Relaxed structures: amorphous Hf28La27Si25Zr20 oxide

A learned potential made each cell by melting and quenching, and DFT then relaxed it at 0 K.

A cell of the glass, with its volume free (Hf10La10O67Si9Zr7), relaxed in r2SCAN+rVV10:
103
Lattice="11.1787 0 0 0 11.1787 0 0 0 11.1787" pbc="T T T"
O 9.299 7.967 0.176
O 9.799 4.056 0.441
O 7.909 10.229 0.549
O 2.635 2.837 0.768
Hf 0.5 3.082 0.761
O 1.133 5.012 0.807
O 2.778 9.27 0.755
Hf 10.315 6.14 0.917
Si 2.888 1.217 0.983
O 5.044 8.024 1.323
Si 8.817 9.068 1.265
Zr 0.741 9.915 1.316
O 1.379 0.725 1.41
Zr 7.885 3.749 1.387
O 5.962 4.744 1.378
O 0.35 7.773 1.357
O 8.388 5.814 1.631
La 5.74 10.429 1.671
Hf 6.643 6.805 1.809
Si 3.57 8.381 1.92
O 9.942 10.043 1.926
O 4.136 0.975 1.979
O 7.199 1.9 1.972
La 3.455 4.822 2.193
O 2.722 7.054 2.288
O 7.731 8.449 2.296
O 10.903 2.636 2.579
O 10.79 5.724 2.965
O 3.959 9.379 3.132
La 9.007 1.017 3.231
O 1.169 9.422 3.254
O 8.56 3.59 3.419
Zr 0.804 7.435 3.371
O 5.727 6.227 3.511
O 6.568 10.835 3.705
La 5.558 1.915 3.863
O 3.709 3.288 3.886
Hf 10.531 3.999 4.035
O 10.355 7.94 4.724
O 1.508 0.98 4.791
O 2.088 7.394 4.825
O 1.202 4.258 4.857
Si 6.201 5.979 5.032
O 9.62 10.665 4.974
La 2.778 9.691 5.126
O 7.472 1.504 5.181
O 10.045 2.213 5.219
Hf 2.442 2.718 5.372
O 6.533 4.371 5.389
O 7.492 6.876 5.436
Si 10.327 9.342 5.586
O 3.904 1.245 5.839
O 9.5 4.752 5.816
Zr 8.17 3.114 6.041
O 4.914 6.112 6.019
La 7.179 10.21 5.967
Hf 0.083 0.869 6.146
O 0.557 9.872 6.156
Hf 9.384 6.738 6.268
O 5.017 10.327 6.556
La 2.271 6.125 6.679
O 9.301 8.827 6.769
O 3.416 3.822 6.853
O 3.324 8.267 7.002
O 1.144 2.291 7.067
Si 4.131 0.326 7.185
O 11.177 6.546 7.205
Zr 5.257 4.558 7.337
O 6.688 3.072 7.486
O 5.991 8.051 7.736
O 10.316 0.132 7.849
O 7.598 0.581 7.908
O 9.243 2.579 7.917
O 2.739 10.974 7.93
Si 4.398 7.925 8.149
O 4.714 1.266 8.329
O 8.864 6.652 8.262
Si 9.112 1.017 8.396
O 4.001 6.355 8.603
La 10.549 4.463 8.742
O 6.488 5.523 8.68
O 1.707 4.823 8.88
La 2.549 2.487 8.986
La 10.65 8.453 9.045
Hf 7.248 7.414 9.094
Zr 6.329 2.036 9.211
O 4.777 3.562 9.282
O 8.007 9.365 9.325
O 1.791 7.979 9.388
O 4.319 8.917 9.453
Hf 2.635 9.908 9.787
O 8.888 0.742 10.01
O 0.409 2.663 10.027
Zr 2.045 6.168 10.25
O 11.007 6.287 10.161
Si 7.742 10.721 10.174
O 6.305 0.266 10.323
O 0.655 10.048 10.43
Hf 5.597 5.001 10.475
O 7.038 3.423 10.597
O 3.149 0.567 10.669
O 6.619 6.78 10.887
O 3.754 5.498 11.164

A cell of the glass, with its volume free (Hf10La10O67Si9Zr7), relaxed in r2SCAN+rVV10:
103
Lattice="11.1859 0 0 0 11.1859 0 0 0 11.1859" pbc="T T T"
O 10.753 5.489 0.034
O 1.658 9.699 0.143
O 4.293 1.961 0.202
La 1.275 3.528 0.257
O 8.031 5.792 0.293
O 5.748 7.486 0.462
O 10.179 8.254 0.571
O 10.133 0.119 0.686
Si 4.538 0.467 0.789
Si 4.514 6.445 0.792
La 1.483 7.367 1.014
Si 1.816 11.053 1.062
Si 10.027 1.648 1.173
O 5.172 5.051 1.282
O 5.975 0.116 1.461
Hf 9.582 6.605 1.479
Hf 6.951 4.358 1.642
O 3.307 11.181 1.737
O 0.052 2.441 1.938
Zr 6.677 9.006 1.897
O 2.009 4.801 1.989
O 3.607 7.052 2.01
O 8.746 2.015 2.109
O 0.906 10.972 2.401
O 8.123 7.656 2.48
O 8.558 5.108 2.749
O 8.021 10.374 2.747
O 11.102 6.678 2.763
Zr 7.086 1.06 2.961
O 5.09 8.884 2.992
O 6.473 3.045 3.127
Si 2.329 4.486 3.525
O 3.086 3.035 3.802
La 10.045 3.47 3.898
Si 0.703 0.076 3.975
Hf 4.264 7.354 3.967
O 6.087 6.052 4.066
O 3.396 5.475 4.267
O 5.846 0.516 4.418
Hf 8.026 6.687 4.358
O 0.397 1.619 4.462
O 0.997 4.442 4.47
O 2.444 8.081 4.516
O 10.801 10.238 4.507
O 7.127 8.611 4.598
Zr 8.806 9.882 4.594
O 8.477 0.878 4.663
O 2.154 0.027 4.774
La 5.236 4.037 5.022
La 0.452 6.854 5.08
O 9.629 8.062 5.125
O 9.404 5.4 5.218
Hf 2.258 2.017 5.283
Si 5.527 0.685 5.989
O 4.162 1.595 5.994
O 8.884 3.08 5.972
O 4.654 7.728 6.033
Si 8.45 1.537 6.174
La 2.953 9.567 6.252
O 7.593 6.781 6.488
Zr 6.496 8.47 6.54
O 6.861 1.42 6.678
O 8.262 9.715 6.672
O 5.371 10.409 6.701
O 6.616 4.367 6.785
O 9.573 0.799 7.027
O 1.659 2.887 6.959
Zr 8.486 4.912 7.058
O 0.783 8.966 7.158
O 10.497 6.765 7.339
O 3.958 4.307 7.387
Hf 9.922 8.735 7.461
Si 2.463 3.925 7.92
O 1.769 5.393 8.137
O 3.216 8.811 8.444
La 4.036 6.689 8.522
O 1.944 0.142 8.566
O 4.959 1.327 8.619
O 8.284 3.331 8.606
O 6.135 8.303 8.588
La 10.587 1.344 8.872
La 5.929 3.417 8.921
O 8.889 5.801 9.021
Hf 11.146 5.946 9.044
O 10.913 3.943 9.1
O 8.85 8.359 9.12
O 10.696 10.031 9.1
Hf 1.475 9.383 9.201
La 6.408 10.669 9.189
O 2.655 3.134 9.363
O 6.002 5.742 9.396
Hf 3.291 1.172 9.629
O 8.454 0.191 9.691
O 1.008 7.488 9.812
Zr 7.279 7.183 9.973
Zr 8.974 4.158 10.292
O 4.368 10.773 10.581
Hf 9.368 9.826 10.695
O 3.404 6.297 10.795
O 10.045 2.518 10.967
O 7.452 9.19 11.099
O 1.645 1.107 11.183
O 7.271 3.343 11.173

A cell of the glass, with its volume free (Hf10La10O67Si9Zr7), relaxed in r2SCAN+rVV10:
103
Lattice="11.1494 0 0 0 11.1494 0 0 0 11.1494" pbc="T T T"
O 9.918 0.721 0.027
Zr 8.815 5.76 0.041
O 5.215 7.88 0.063
O 2.199 6.472 0.341
O 0.801 3.96 0.438
O 6.861 4.618 0.535
O 0.855 9.19 0.518
Zr 2.838 4.38 0.715
O 7.65 1.483 0.82
La 5.331 0.891 1.001
O 6.418 9.944 1.242
O 8.606 7.5 1.345
Si 9.068 0.984 1.433
O 4.65 5.599 1.44
O 3.27 10.126 1.351
Hf 10.162 8.946 1.55
Si 1.549 6.711 1.783
Si 1.826 9.53 1.781
O 3.967 3.079 1.941
O 9.226 5.059 1.855
O 11.137 7.084 2.1
O 9.107 10.682 2.246
Hf 5.847 4.118 2.301
La 4.834 8.225 2.311
O 9.865 1.956 2.43
O 1.938 5.292 2.529
O 2.294 8.046 2.466
La 11.04 3.927 2.686
O 0.676 10.032 2.832
O 6.289 2.262 2.852
O 1.469 2.195 3.019
Hf 8.947 6.59 3.16
O 9.585 8.468 3.6
O 7.174 5.008 3.666
O 6.901 7.458 3.694
Hf 3.096 2.763 3.928
O 4.695 4.172 4.138
O 5.279 9.705 4.108
La 7.628 9.91 4.095
La 0.097 0.7 4.285
O 10.356 5.627 4.281
O 4.067 7.128 4.286
O 4.264 1.325 4.64
Si 6.838 6.201 4.746
La 0.64 8.219 4.952
O 2.272 4.296 5.104
O 2.353 9.602 5.105
O 8.967 1.371 5.154
La 6.416 2.491 5.189
Hf 3.848 5.543 5.407
O 8.258 6.469 5.527
Hf 4.144 8.891 5.563
O 1.995 1.869 5.731
O 10.691 10.115 5.719
O 5.831 5.718 5.906
O 10.72 3.117 6.187
O 8.297 3.667 6.214
Hf 9.773 5.125 6.164
O 7.968 10.146 6.301
Si 9.253 2.312 6.43
Zr 3.802 1.021 6.593
O 3.227 7.235 6.587
O 5.896 8.452 6.618
O 5.964 0.752 6.735
O 0.549 5.502 6.698
O 4.66 2.908 6.905
Zr 1.511 3.616 6.906
O 10.594 7.877 7.184
O 4.098 10.233 7.207
Hf 9.601 9.598 7.324
O 3.213 4.977 7.559
Hf 6.329 10.126 7.642
La 7.068 6.66 7.837
O 9.087 1.764 7.898
O 9.287 5.675 8.024
Si 3.261 6.55 8.08
O 2.618 2.15 8.207
O 7.877 8.807 8.479
Zr 0.022 6.468 8.613
O 4.631 6.95 8.842
O 1.988 7.212 8.826
Zr 4.495 3.345 8.937
O 0.683 4.405 8.925
O 10.416 10.483 8.884
O 6.153 4.549 9.021
O 5.522 9.874 9.548
O 7.861 11.109 9.617
Si 2.086 1.571 9.705
La 7.778 2.447 9.714
O 2.45 0.032 9.777
O 0.521 2.023 9.79
O 5.504 1.959 9.947
La 3.284 9.103 9.979
Si 9.398 10.773 10.085
Si 0.076 3.547 10.187
O 3.831 4.851 10.181
O 7.316 6.866 10.23
O 9.638 3.853 10.406
O 10.39 6.653 10.4
O 2.975 2.544 10.66
Hf 5.484 5.912 10.698
Zr 7.001 9.023 10.656
O 9.155 9.403 10.963

A cell of the glass, with its volume free (Hf10La8O64Si9Zr7), relaxed in r2SCAN+rVV10:
98
Lattice="11.0097 0 0 0 11.0097 0 0 0 11.0097" pbc="T T T"
Si 2.633 9.596 0.01
O 7.763 5.772 0.052
Hf 1.713 1.993 0.182
Si 9.007 4.734 0.162
O 2.447 0.178 0.274
O 7.673 1.281 0.305
O 10.35 5.501 0.638
La 5.507 10.621 0.624
O 9.54 10.616 0.729
Zr 6.618 3.014 1.083
O 0.058 2.075 1.239
O 8.77 3.54 1.241
O 7.223 8.802 1.191
O 3.53 9.066 1.262
Hf 9.234 1.42 1.618
O 5.166 1.789 1.697
O 10.223 7.972 1.72
O 1.53 6.791 1.812
O 2.53 2.815 1.933
La 4.218 7.073 2.114
O 6.201 4.585 2.152
Hf 8.795 9.374 2.175
La 0.49 4.172 2.446
Si 0.388 7.455 2.774
O 7.674 2.074 2.902
O 9.149 0.104 3.243
O 6.783 10.439 3.211
Hf 3.95 2.214 3.291
O 6.238 6.839 3.516
O 3.674 0.214 3.574
O 0.742 8.78 3.63
O 10.886 6.237 3.713
Si 7.522 0.782 3.89
O 4.06 8.71 3.899
O 8.706 4.484 3.988
O 8.562 8.344 3.983
O 4.721 3.896 4.135
Zr 6.735 4.745 4.099
O 0.119 2.794 4.24
Zr 2.384 9.759 4.433
O 5.9 1.289 4.589
Si 7.206 7.63 4.562
Hf 5.242 10.295 4.769
O 0.981 0.311 4.872
O 2.635 2.453 4.962
Si 1.101 1.922 5.162
Zr 9.692 5.594 5.311
O 8.186 0.76 5.405
O 7.651 6.367 5.486
O 6.444 8.722 5.484
La 10.052 9.902 5.586
O 2.847 6.155 5.655
O 6.633 3.733 6.011
O 3.655 10.323 5.99
O 0.366 4.962 6.224
O 1.628 8.833 6.238
La 3.825 4.21 6.317
O 10.358 7.461 6.254
Hf 6.742 1.739 6.596
O 0.782 2.037 6.824
Zr 1.405 6.731 6.774
O 6.015 10.855 6.863
O 9.067 5.345 7.356
O 8.63 9.175 7.405
Hf 6.597 9.122 7.635
O 4.78 8.353 7.722
Hf 3.01 9.445 7.69
O 10.619 10.845 7.719
O 5.123 2.57 7.828
Si 0.812 0.863 8.029
Zr 9.31 7.284 8.034
O 8.022 1.908 8.06
O 2.24 0.195 8.196
O 2.198 4.686 8.218
O 4.898 5.496 8.165
La 10.852 3.928 8.3
La 7.036 4.568 8.32
O 2.418 7.54 8.35
O 7.256 7.145 8.519
O 0.049 6.496 8.863
Hf 4.196 6.998 9.2
La 8.833 0.122 9.412
O 0.435 1.657 9.414
Si 4.876 2.358 9.424
O 6.92 9.612 9.605
O 9.059 4.04 9.727
Si 2.569 4.454 9.783
O 3.613 9.317 9.751
O 5.023 0.862 9.878
O 3.369 2.962 9.891
O 9.35 8.017 10.071
O 5.909 3.383 10.195
O 3.188 5.736 10.52
O 1.232 3.971 10.571
Hf 7.28 7.661 10.558
Zr 0.1 7.25 10.796
O 1.222 8.864 10.768
O 5.333 7.325 10.854

A cell of the glass, with its volume free (Hf10La10O65Si8Zr7), relaxed in r2SCAN+rVV10:
100
Lattice="11.1637 0 0 0 11.1637 0 0 0 11.1637" pbc="T T T"
O 3.135 3 0.017
O 9.451 4.238 0.103
O 3.773 8.064 0.1
O 10.998 6.542 0.27
O 4.461 5.154 0.819
Hf 5.143 9.437 0.848
Hf 3.727 1.14 0.882
O 0.711 3.739 0.934
O 9.613 10.544 0.852
O 1.327 8.912 1.129
Zr 6.19 4.064 1.235
O 1.964 6.141 1.357
Zr 7.496 7.269 1.353
O 6.933 10.603 1.446
O 5.275 2.227 1.467
Hf 2.704 4.322 1.58
La 0.562 0.306 1.749
Zr 10.953 5.386 1.985
Si 8.42 10.257 1.951
O 4.291 10.784 2.141
O 9.058 6.224 2.261
O 5.876 8.237 2.263
O 2.526 1.78 2.483
O 6.609 5.731 2.469
O 8.55 8.757 2.5
Si 1.306 8.525 2.707
O 7.333 3.263 2.785
O 8.703 0.092 3.224
La 6.347 1.114 3.219
O 0.384 7.198 3.153
O 3.805 3.842 3.287
O 1.334 4.579 3.275
O 0.443 9.765 3.35
O 2.74 8.302 3.428
O 11.045 1.559 3.642
O 9.955 4.345 3.674
Zr 7.992 4.971 3.72
Si 3.252 2.416 3.828
La 4.872 8.581 4.433
La 9.903 8.319 4.521
O 4.392 1.568 4.608
Zr 0.348 3.402 4.648
Hf 9.692 0.788 4.876
La 2.202 6.389 4.883
O 7.999 6.802 5.02
O 2.183 2.402 5.078
O 6.244 10.525 5.104
O 4.517 6.444 5.184
O 7.247 4.181 5.494
O 7.805 1.422 5.649
O 10.266 10.355 5.753
O 10.196 2.426 6.006
O 0.952 4.71 6.005
O 0.556 7.519 6.204
Si 6.678 0.346 6.309
O 3.357 8.613 6.406
Si 8.35 6.678 6.629
Hf 3.503 1.744 6.681
O 9.275 5.301 6.697
Hf 8.553 3.364 6.778
La 5.395 5.146 6.844
O 5.48 1.293 6.906
O 9.149 8.039 7.025
O 3.472 3.673 7.22
O 2.282 0.305 7.458
La 0.449 9.446 7.515
O 7.105 6.588 7.649
O 7.373 10.882 7.603
La 0.157 5.637 7.874
Si 3.836 8.636 7.935
O 7.147 3.458 8.167
O 4.738 9.951 8.345
O 4.609 7.296 8.425
O 9.638 3.505 8.71
O 3.82 1.778 8.893
O 2.495 8.983 8.938
La 7.635 8.95 8.851
O 1.151 3.802 9.151
La 6.306 1.429 9.319
Hf 3.185 3.821 9.312
O 5.005 4.728 9.252
O 9.324 6.16 9.321
O 10.102 10.14 9.256
Hf 3.161 11.005 9.269
O 0.189 7.737 9.398
Hf 8.076 4.507 9.787
O 2.722 5.874 9.856
O 7.965 0.081 10.145
Zr 4.905 6.477 10.35
Si 10.058 7.215 10.307
Hf 10.871 3.172 10.399
Si 9.532 11.09 10.413
O 10.494 1.236 10.673
O 4.772 11.122 10.691
O 7.045 3.099 10.816
O 6.287 8.21 10.774
Zr 1.83 7.412 10.898
O 8.88 8.106 10.925
O 2.153 0.304 10.978
O 6.91 5.738 11.03

A cell of the glass, with its volume free (Hf10La10O67Si9Zr7), relaxed in r2SCAN+rVV10:
103
Lattice="11.2092 0 0 0 11.2092 0 0 0 11.2092" pbc="T T T"
O 6.854 4.701 0.049
O 10.901 8.298 0.123
O 2.202 2.303 0.361
O 10.189 2.268 0.433
O 0.388 4.53 0.554
Zr 4.998 5.156 0.55
O 4.268 7.244 0.56
O 9.753 10.516 0.571
O 4.191 0.767 1.102
O 1.771 11.045 1.103
Hf 8.155 5.983 1.156
O 8.053 8.373 1.23
Si 2.66 1.162 1.419
Hf 0.256 9.762 1.396
O 8.961 4.233 1.607
Zr 2.069 3.982 1.773
O 8.367 0.974 1.893
Hf 6.013 1.236 2.042
O 1.599 8.349 2.001
O 6.347 6.199 2.062
O 6.375 10.517 2.117
O 4.141 4.206 2.152
Zr 8.384 10.076 2.419
La 5.516 8.384 2.497
Hf 9.348 2.708 2.651
O 2.283 1.967 2.794
O 1.94 5.66 2.831
O 9.575 6.42 2.801
O 7.118 2.736 2.972
O 10.379 9.788 3.081
O 0.239 3.69 3.314
Si 1.98 8.335 3.58
O 4.962 1.465 3.681
O 7.578 8.722 3.784
O 10.814 1.15 3.917
Zr 11.197 5.843 3.853
O 3.516 7.904 3.869
O 1.941 9.929 4.06
La 4.147 5.433 4.302
O 8.842 3.585 4.434
O 8.295 11.102 4.358
Hf 1.133 2.248 4.484
Si 7.237 3.261 4.517
O 0.914 7.588 4.52
La 7.983 6.38 4.736
O 5.743 7.231 4.701
O 6.333 4.568 4.802
O 5.26 10.117 4.897
Zr 10.172 10.762 5.056
O 2.969 3.414 5.169
O 10.121 5.835 5.448
Zr 7.131 9.895 5.495
O 2.257 0.775 5.563
Si 1.978 10.394 5.622
La 4.691 1.261 5.743
O 6.918 2.169 5.674
Hf 4.59 8.309 5.905
O 1.437 5.373 6.116
O 9.005 8.976 6.084
O 0.526 10.167 6.308
O 0.807 2.928 6.449
O 9.773 0.877 6.502
Si 2.126 3.967 6.484
O 3.693 6.719 6.509
O 3.038 9.586 6.545
O 6.086 8.837 7.142
O 7.023 0.04 7.162
O 8.147 6.662 7.229
O 8.626 3.757 7.346
Hf 8.183 1.863 7.368
Si 9.056 8 7.427
La 1.65 7.496 7.459
La 10.566 4.96 7.641
O 3.011 3.865 7.808
O 10.522 7.548 7.866
La 0.321 0.858 8.277
O 8.408 8.936 8.625
O 6.657 2.578 8.66
Hf 6.579 10.047 8.784
O 2.609 1.344 8.94
La 7.338 5.054 8.999
O 1.106 5.897 9.023
O 9.204 1.283 9.109
O 5.31 0.438 9.335
O 1.029 10.297 9.431
O 0.53 3.064 9.546
O 2.988 7.962 9.576
Hf 2.64 3.217 9.679
O 5.171 6.158 9.691
Si 5.774 1.934 9.857
O 9.548 4.368 9.933
O 5.309 8.921 9.908
La 3.097 10.584 10.032
Si 4.47 7.545 10.136
O 4.643 3.019 10.272
O 7.69 10.418 10.435
O 8.454 6.767 10.496
Si 10.694 3.587 10.749
Zr 9.003 8.688 10.659
Hf 8.687 0.927 11.005
La 1.422 6.677 11.068
O 6.734 1.701 11.189
O 2.935 4.789 11.156
